Relaxed crystal structures

CrSi (P4/nmm), relaxed in r2SCAN:
{"group": "P4/nmm", "origin": 2, "cell": {"a": 3.007, "c": 5.116}, "sites": [["Cr", "2c", 0.25, 0.25, 0.1388], ["Si", "2c", 0.25, 0.25, 0.6341]]}

CrSi (P4/nmm), relaxed in PBEsol:
{"group": "P4/nmm", "origin": 2, "cell": {"a": 2.994, "c": 5.134}, "sites": [["Cr", "2c", 0.25, 0.25, 0.1393], ["Si", "2c", 0.25, 0.25, 0.6359]]}

FeSi (Pm-3m), relaxed in PBEsol:
{"group": "Pm-3m", "cell": {"a": 2.731}, "sites": [["Fe", "1a", 0, 0, 0], ["Si", "1b", 0.5, 0.5, 0.5]]}

FeSi (Pnma), relaxed in r2SCAN:
{"group": "Pnma", "cell": {"a": 5.432, "b": 2.946, "c": 6.013}, "sites": [["Fe", "4c", 0.0063, 0.25, 0.188], ["Si", "4c", 0.1802, 0.25, 0.5603]]}
